Relaxed structures from a DFT study of gaseous SiMe3(Me-amd); name: (N,N'-dimethylacetamidinato)trimethylsilane

They can include metastable forms and fragments. An ion may have rearranged or come apart. Learned potentials proposed many of the starting structures.

The neutral form of SiMe3(Me-amd) (7 C, 18 H, 2 N and 1 Si atoms, singlet), relaxed in ωB97X-D3(BJ):
28
pbc="F F F"
Si 1.068 0.388 0.71
C 0.741 -0.573 2.278
H 0.477 -1.616 2.061
H -0.084 -0.116 2.849
H 1.639 -0.559 2.918
C 1.711 2.075 1.236
H 1.008 2.62 1.886
H 1.968 2.722 0.382
H 2.636 1.919 1.816
C 2.408 -0.395 -0.331
H 2.175 -1.442 -0.564
H 2.532 0.153 -1.279
H 3.37 -0.354 0.207
C -0.963 2.024 -0.459
N -0.417 0.698 -0.217
C -1.071 -0.419 -0.714
C -2.338 -0.191 -1.508
N -0.541 -1.554 -0.459
C -1.139 -2.785 -0.935
H -0.309 2.778 -0.008
H -1.036 2.258 -1.534
H -1.965 2.154 -0.015
H -3.085 0.346 -0.905
H -2.778 -1.138 -1.839
H -2.133 0.425 -2.397
H -2.159 -2.948 -0.541
H -0.523 -3.633 -0.6
H -1.192 -2.837 -2.038

The cation of SiMe3(Me-amd) (7 C, 18 H, 2 N and 1 Si atoms, charge +1, doublet), relaxed in ωB97X-D3(BJ):
28
pbc="F F F"
Si 1.11 0.408 0.831
C 0.723 -0.786 2.192
H 0.716 -1.829 1.851
H -0.247 -0.559 2.663
H 1.494 -0.68 2.974
C 1.428 2.094 1.542
H 0.604 2.472 2.166
H 1.689 2.853 0.789
H 2.306 1.992 2.203
C 2.449 -0.06 -0.358
H 2.37 -1.105 -0.688
H 2.448 0.594 -1.244
H 3.423 0.073 0.142
C -1.1 1.961 -0.305
N -0.484 0.642 -0.18
C -1.057 -0.411 -0.764
C -2.366 -0.295 -1.491
N -0.337 -1.527 -0.633
C -0.733 -2.736 -1.3
H -0.374 2.733 -0.039
H -1.454 2.132 -1.331
H -1.959 2.035 0.384
H -3.073 0.337 -0.938
H -2.824 -1.28 -1.636
H -2.211 0.159 -2.484
H -1.115 -2.573 -2.321
H -1.54 -3.212 -0.709
H 0.116 -3.432 -1.318

The neutral form of SiMe2(Me-amd) (6 C, 15 H, 2 N and 1 Si atoms, doublet), relaxed in ωB97X-D3(BJ):
24
pbc="F F F"
Si 0.993 0.069 0.164
C 1.492 0.668 1.86
H 0.603 0.875 2.476
H 2.108 -0.084 2.38
H 2.09 1.592 1.793
C 2.519 -0.266 -0.843
H 3.128 0.648 -0.942
H 2.253 -0.622 -1.849
H 3.148 -1.029 -0.355
C -0.716 2.322 -0.688
N -0.295 0.946 -0.609
C -1.203 -0.114 -0.285
C -2.371 -0.436 -1.168
N -0.271 -1.125 0.117
C -0.664 -2.257 0.917
H -1.165 2.69 0.256
H 0.147 2.961 -0.929
H -1.461 2.466 -1.49
H -2.992 -1.229 -0.723
H -3.011 0.448 -1.311
H -2.034 -0.783 -2.166
H 0.214 -2.889 1.122
H -1.112 -1.966 1.887
H -1.399 -2.886 0.385

The cation of SiMe2(Me-amd) (6 C, 15 H, 2 N and 1 Si atoms, charge +1, singlet), relaxed in ωB97X-D3(BJ):
24
pbc="F F F"
Si 1.031 0.175 0.462
C 1.232 0.802 2.175
H 0.261 0.973 2.662
H 1.808 0.083 2.78
H 1.796 1.749 2.171
C 2.567 -0.159 -0.485
H 3.171 0.759 -0.57
H 2.348 -0.53 -1.497
H 3.184 -0.907 0.038
C -0.651 2.217 -1.115
N -0.279 0.962 -0.481
C -0.996 -0.165 -0.431
C -2.328 -0.397 -1.048
N -0.265 -1.051 0.254
C -0.615 -2.424 0.579
H -1.491 2.697 -0.589
H 0.209 2.898 -1.081
H -0.923 2.061 -2.169
H -2.88 -1.18 -0.512
H -2.918 0.529 -1.062
H -2.183 -0.727 -2.09
H 0.251 -2.906 1.051
H -1.458 -2.465 1.285
H -0.87 -2.993 -0.327

The anion of SiMe2(Me-amd) (6 C, 15 H, 2 N and 1 Si atoms, charge -1, singlet), relaxed in ωB97X-D3(BJ):
24
pbc="F F F"
Si -2.122 -0.037 0.11
C -2.085 1.903 0.266
H -2.045 2.359 -0.739
H -1.28 2.357 0.876
H -3.047 2.211 0.717
C -1.712 -0.527 1.949
H -2.667 -0.527 2.506
H -1.009 0.121 2.505
H -1.325 -1.561 1.986
C 3.099 -0.621 -0.743
N 1.729 -0.828 -1.153
C 0.785 -0.266 -0.457
C 1.095 0.597 0.748
N -0.523 -0.426 -0.802
C -0.709 -1.213 -2.015
H 3.309 -0.944 0.298
H 3.766 -1.206 -1.399
H 3.43 0.437 -0.817
H 0.209 1.115 1.116
H 1.861 1.344 0.486
H 1.505 -0.021 1.564
H -0.314 -2.24 -1.9
H -1.784 -1.26 -2.234
H -0.165 -0.766 -2.866
